Relaxed structures: Ag3In with Cu on 2 of 15 Ag sites and Sn on 2 of 5 In sites

The cell and atoms relaxed within their starting symmetry. The learned potential PET-MAD chose the sites of any additives.

The crystal (Ag13Cu2In3Sn2), relaxed in r2SCAN:
{"group": "C2/m", "cell": {"a": 16.645, "b": 6.02, "c": 7.304, "beta": 100.58}, "sites": [["Ag", "2d", 0, 0.5, 0.5], ["Ag", "4i", 0.1099, 0, 0.8784], ["Ag", "4i", 0.204, 0.5, 0.2673], ["Ag", "8j", 0.0469, 0.25, 0.1862], ["Ag", "8j", 0.1515, 0.2512, 0.5664], ["Cu", "4e", 0.25, 0.25, 0], ["In", "2c", 0, 0, 0.5], ["In", "4i", 0.1082, 0.5, 0.8832], ["Sn", "4i", 0.2036, 0, 0.266]]}
